Relaxed structures from a DFT study of the bcc Mo(110) / 7 atomic planes of Ta-terminated rock-salt TaN(111) / bcc Mo(110) junction

They can include metastable forms and reference structures, such as a clean host or a free molecule. Learned potentials proposed many of the starting structures, and made any amorphous part.

The stack (Mo60N15Ta20), relaxed in r2SCAN under constraints:
95
Lattice="5.4331 0 0 -2.7166 7.7359 0 0 0 44" pbc="T T F"
Mo 0.906 1.289 6.5
Mo 3.622 1.289 6.5
Mo 0 3.868 6.5
Mo 2.717 3.868 6.5
Mo -0.906 6.447 6.5
Mo 1.811 6.447 6.5
Mo 0 0 8.73
Mo 2.717 0 8.73
Mo -0.906 2.579 8.73
Mo 1.811 2.579 8.73
Mo -1.811 5.157 8.73
Mo 0.906 5.157 8.73
Mo 0.904 1.286 10.965
Mo 3.621 1.289 10.969
Mo -0.001 3.869 10.959
Mo 2.716 3.87 10.966
Mo -0.904 6.444 10.972
Mo 1.813 6.448 10.963
Mo 1.791 2.591 13.174
Mo 4.525 2.579 13.186
Mo -1.806 5.159 13.186
Mo 0.911 5.155 13.191
Mo -2.71 7.735 13.207
Mo 0.009 7.726 13.195
Mo 0.825 1.206 15.435
Mo 3.57 1.375 15.381
Mo 0.028 3.881 15.423
Mo 2.674 3.861 15.412
Mo -0.807 6.396 15.479
Mo 1.9 6.47 15.476
Ta 4.056 0.621 17.819
Ta 1.324 2.312 17.754
Ta 4.019 3.833 17.804
Ta 1.196 5.312 17.807
Ta -1.571 6.974 17.937
N 2.256 0.793 18.985
N 2.267 3.752 19.034
N -0.627 2.253 19.088
N -0.677 5.39 19.181
N 2.012 6.807 19.233
Ta 0.397 0.688 20.229
Ta 0.408 3.829 20.213
Ta 0.17 7.015 20.427
Ta 2.951 2.222 20.46
Ta 2.896 5.221 20.465
N 4.089 3.72 21.509
N 4.091 0.733 21.561
N 1.019 2.281 21.637
N 0.983 5.404 21.69
N -1.703 6.865 21.685
Ta 2.118 0.725 22.727
Ta 2.118 3.834 22.75
Ta -0.786 2.274 23.022
Ta -0.854 5.264 22.958
Ta 1.938 6.938 22.992
N 0.316 3.778 24.044
N 0.329 0.811 24.052
N 2.792 2.232 24.143
N 0.025 6.878 24.136
N 2.734 5.306 24.227
Ta 3.866 0.624 25.314
Ta -1.803 6.916 25.346
Ta 3.721 3.793 25.383
Ta 1.101 2.326 25.482
Ta 0.89 5.312 25.482
Mo 0.609 1.164 27.792
Mo 3.344 1.317 27.797
Mo -0.198 3.825 27.818
Mo 2.451 3.813 27.779
Mo -1.057 6.347 27.79
Mo 1.656 6.442 27.78
Mo 1.575 2.537 30.042
Mo 4.298 2.529 30.031
Mo 0.696 5.099 30.032
Mo 3.397 5.107 30.042
Mo -0.221 7.683 30.039
Mo 2.493 7.682 30.016
Mo 0.679 1.24 32.258
Mo 3.398 1.238 32.253
Mo -0.224 3.817 32.261
Mo 2.494 3.818 32.259
Mo -1.127 6.395 32.251
Mo 1.589 6.398 32.261
Mo 1.585 2.528 34.493
Mo 4.302 2.528 34.493
Mo 0.68 5.107 34.493
Mo 3.397 5.107 34.493
Mo -0.226 7.686 34.493
Mo 2.491 7.686 34.493
Mo 0.68 1.239 36.723
Mo 3.397 1.239 36.723
Mo -0.226 3.818 36.723
Mo 2.491 3.818 36.723
Mo -1.131 6.396 36.723
Mo 1.585 6.396 36.723

The stack (Mo60N15Ta20), relaxed in r2SCAN under constraints:
95
Lattice="5.4331 0 0 -2.7166 7.7359 0 0 0 44" pbc="T T F"
Mo 0.906 1.289 6.5
Mo 3.622 1.289 6.5
Mo 0 3.868 6.5
Mo 2.717 3.868 6.5
Mo -0.906 6.447 6.5
Mo 1.811 6.447 6.5
Mo 0 0 8.73
Mo 2.717 0 8.73
Mo -0.906 2.579 8.73
Mo 1.811 2.579 8.73
Mo -1.811 5.157 8.73
Mo 0.906 5.157 8.73
Mo 0.903 1.29 10.969
Mo 3.62 1.286 10.963
Mo -0.001 3.87 10.963
Mo 2.715 3.869 10.959
Mo -0.904 6.449 10.963
Mo 1.812 6.445 10.97
Mo 2.721 0.001 13.205
Mo 1.806 2.58 13.182
Mo 4.51 2.59 13.173
Mo -1.802 5.155 13.185
Mo 0.909 5.161 13.186
Mo -2.711 7.73 13.194
Mo 3.543 1.217 15.432
Mo 0.847 1.368 15.395
Mo -0.041 3.865 15.409
Mo 2.747 3.882 15.416
Mo 1.896 6.384 15.456
Mo -0.823 6.483 15.476
Ta 4.113 2.348 17.736
Ta 1.421 0.674 17.839
Ta 1.36 3.874 17.796
Ta -1.474 5.344 17.812
Ta 1.214 7.027 17.921
N 5.037 0.848 18.972
N -0.389 3.783 19.041
N 2.151 2.305 19.091
N 2.079 5.421 19.168
N -0.598 6.827 19.217
Ta 3.183 0.733 20.222
Ta 3.19 3.878 20.213
Ta -2.456 7.028 20.348
Ta 0.303 2.249 20.468
Ta 0.24 5.249 20.471
N 1.438 3.762 21.512
N 1.438 0.712 21.552
N 3.789 2.326 21.628
N -1.676 5.455 21.688
N 1.145 6.912 21.657
Ta 4.922 0.81 22.726
Ta -0.54 3.872 22.74
Ta 1.998 2.287 22.99
Ta 1.937 5.305 22.963
Ta -0.649 6.943 22.984
N 3.128 0.849 24.045
N 3.091 3.803 24.039
N 2.847 6.922 24.095
N 0.159 2.283 24.151
N 0.091 5.311 24.238
Ta 1.238 0.648 25.301
Ta 1.002 6.94 25.32
Ta 1.088 3.821 25.381
Ta 3.897 2.356 25.478
Ta -1.741 5.344 25.475
Mo 3.412 1.197 27.785
Mo 0.711 1.354 27.786
Mo -0.183 3.847 27.777
Mo 2.603 3.862 27.813
Mo 1.744 6.382 27.777
Mo -0.976 6.479 27.77
Mo 1.666 2.563 30.024
Mo 4.376 2.572 30.035
Mo 0.764 5.143 30.033
Mo 3.495 5.134 30.025
Mo -0.141 7.716 30.007
Mo 2.58 7.717 30.031
Mo 0.765 1.273 32.244
Mo 3.479 1.274 32.25
Mo 1.673 6.43 32.242
Mo -0.139 3.853 32.251
Mo 2.576 3.852 32.252
Mo -1.043 6.433 32.253
Mo 1.67 2.562 34.483
Mo 4.387 2.562 34.483
Mo 0.764 5.141 34.483
Mo 3.481 5.141 34.483
Mo -0.141 7.72 34.483
Mo 2.575 7.72 34.483
Mo 0.764 1.273 36.714
Mo 3.481 1.273 36.714
Mo -0.141 3.852 36.714
Mo 2.575 3.852 36.714
Mo -1.047 6.43 36.714
Mo 1.67 6.43 36.714

The stack (Mo60N15Ta20), relaxed in r2SCAN under constraints:
95
Lattice="5.4331 0 0 -2.7166 7.7359 0 0 0 44" pbc="T T F"
Mo 0.906 1.289 6.5
Mo 3.622 1.289 6.5
Mo 0 3.868 6.5
Mo 2.717 3.868 6.5
Mo -0.906 6.447 6.5
Mo 1.811 6.447 6.5
Mo 0 0 8.73
Mo 2.717 0 8.73
Mo -0.906 2.579 8.73
Mo 1.811 2.579 8.73
Mo -1.811 5.157 8.73
Mo 0.906 5.157 8.73
Mo 0.905 1.29 10.963
Mo 3.62 1.288 10.962
Mo 0.002 3.867 10.964
Mo 2.717 3.868 10.971
Mo -0.908 6.447 10.971
Mo 1.808 6.443 10.96
Mo 5.418 0.009 13.186
Mo -0.897 2.571 13.181
Mo 1.816 2.577 13.187
Mo 0.906 5.161 13.207
Mo 3.619 5.157 13.183
Mo 0.002 7.734 13.181
Mo 0.874 1.278 15.398
Mo 3.658 1.291 15.433
Mo 2.78 3.793 15.442
Mo 0.072 3.931 15.431
Mo 1.737 6.385 15.443
Mo -0.98 6.501 15.428
Ta -0.461 2.768 17.736
Ta 2.466 7.509 17.727
Ta 2.348 1.288 17.831
Ta 2.182 4.459 17.93
Ta -0.3 5.911 17.896
N 3.277 2.806 19.04
N 0.636 7.542 18.951
N 3.264 5.907 19.129
N 0.358 1.298 19.164
N 0.292 4.272 19.183
Ta 1.428 2.822 20.213
Ta 1.319 5.932 20.249
Ta -1.223 7.496 20.247
Ta 3.979 1.229 20.462
Ta 3.935 4.251 20.476
N -0.335 2.754 21.53
N 2.395 7.397 21.524
N -0.514 5.913 21.605
N 2.023 1.337 21.681
N 2.01 4.43 21.687
Ta 3.142 2.862 22.749
Ta 0.47 7.575 22.734
Ta 0.26 1.268 22.998
Ta 0.195 4.331 22.964
Ta 3.086 5.894 22.96
N 1.33 2.795 24.047
N -1.322 7.556 24.031
N 1.141 5.92 24.081
N 3.845 1.284 24.17
N 3.771 4.281 24.259
Ta -0.731 5.914 25.311
Ta 2.223 7.365 25.283
Ta -0.655 2.799 25.38
Ta 2.151 1.327 25.476
Ta 1.943 4.32 25.484
Mo 1.634 0.168 27.78
Mo 4.362 0.313 27.771
Mo 0.829 2.824 27.813
Mo 3.478 2.811 27.778
Mo -0.031 5.34 27.779
Mo 2.684 5.45 27.767
Mo -0.111 1.525 30.023
Mo 2.601 1.533 30.03
Mo -1.014 4.105 30.03
Mo 1.719 4.095 30.025
Mo -1.918 6.678 30.004
Mo 0.803 6.681 30.028
Mo 1.702 0.236 32.247
Mo 4.421 0.235 32.24
Mo 0.8 2.813 32.248
Mo 3.518 2.815 32.249
Mo -0.104 5.392 32.239
Mo 2.613 5.395 32.25
Mo -0.106 1.524 34.481
Mo 2.61 1.524 34.481
Mo -1.012 4.103 34.481
Mo 1.705 4.103 34.481
Mo -1.917 6.681 34.481
Mo 0.799 6.681 34.481
Mo 1.705 0.235 36.711
Mo 4.421 0.235 36.711
Mo 0.799 2.813 36.711
Mo 3.516 2.813 36.711
Mo -0.106 5.392 36.711
Mo 2.61 5.392 36.711

One of the parted halves (Mo30N15Ta20), relaxed in r2SCAN with the first 12 atoms held:
65
Lattice="5.4331 0 0 -2.7166 7.7359 0 0 0 44" pbc="T T F"
Mo 0.906 1.289 6.5
Mo 3.622 1.289 6.5
Mo 0 3.868 6.5
Mo 2.717 3.868 6.5
Mo -0.906 6.447 6.5
Mo 1.811 6.447 6.5
Mo 0 0 8.73
Mo 2.717 0 8.73
Mo -0.906 2.579 8.73
Mo 1.811 2.579 8.73
Mo -1.811 5.157 8.73
Mo 0.906 5.157 8.73
Mo 0.905 1.29 10.963
Mo 3.62 1.288 10.962
Mo 0.003 3.867 10.964
Mo 2.717 3.868 10.971
Mo -0.909 6.447 10.971
Mo 1.808 6.444 10.961
Mo 5.419 0.011 13.188
Mo -0.895 2.57 13.181
Mo 1.817 2.578 13.187
Mo 0.905 5.162 13.205
Mo 3.62 5.158 13.182
Mo 0.002 7.735 13.183
Mo 0.874 1.278 15.402
Mo 3.659 1.294 15.436
Mo 2.782 3.799 15.434
Mo 0.074 3.93 15.432
Mo 1.734 6.382 15.439
Mo -0.979 6.502 15.428
Ta -0.47 2.757 17.732
Ta 2.461 7.499 17.725
Ta 2.343 1.269 17.843
Ta 2.171 4.45 17.927
Ta -0.31 5.899 17.902
N 0.629 7.529 18.949
N 3.257 2.798 19.021
N 3.247 5.89 19.119
N 0.34 1.291 19.171
N 0.277 4.256 19.186
Ta 1.406 2.814 20.232
Ta 1.306 5.921 20.249
Ta -1.248 7.478 20.238
Ta 3.956 1.223 20.454
Ta 3.888 4.229 20.458
N -0.352 2.757 21.55
N 2.378 7.408 21.515
N -0.552 5.877 21.622
N 1.977 1.298 21.693
N 1.993 4.437 21.699
Ta 3.111 2.835 22.722
Ta 0.451 7.56 22.751
Ta 0.232 1.244 23.032
Ta 0.22 4.331 23.011
Ta 3.034 5.925 22.991
N -1.301 7.497 24.043
N 1.35 2.776 24.074
N 1.12 5.919 24.1
N 3.713 1.335 24.183
N 3.731 4.293 24.208
Ta 2.083 7.43 25.221
Ta -0.661 2.809 25.263
Ta -0.717 5.893 25.307
Ta 2.011 1.248 25.432
Ta 1.973 4.359 25.381

One of the parted halves (Mo30), relaxed in r2SCAN with the first 12 atoms held:
30
Lattice="5.4331 0 0 -2.7166 7.7359 0 0 0 44" pbc="T T F"
Mo -0.106 1.524 34.481
Mo 2.61 1.524 34.481
Mo -1.012 4.103 34.481
Mo 1.705 4.103 34.481
Mo -1.917 6.681 34.481
Mo 0.799 6.681 34.481
Mo 1.705 0.235 36.711
Mo 4.421 0.235 36.711
Mo 0.799 2.813 36.711
Mo 3.516 2.813 36.711
Mo -0.106 5.392 36.711
Mo 2.61 5.392 36.711
Mo 1.705 0.235 27.884
Mo 4.421 0.235 27.884
Mo 0.799 2.814 27.884
Mo 3.516 2.813 27.884
Mo -0.106 5.393 27.883
Mo 2.611 5.392 27.885
Mo -0.107 1.524 30.007
Mo 2.61 1.524 30.007
Mo -1.012 4.103 30.007
Mo 1.705 4.103 30.007
Mo -1.917 6.681 30.007
Mo 0.799 6.681 30.007
Mo 1.705 0.235 32.25
Mo 0.799 2.814 32.25
Mo 3.516 2.813 32.25
Mo -0.106 5.392 32.25
Mo 2.61 5.392 32.25
Mo 4.421 0.235 32.25
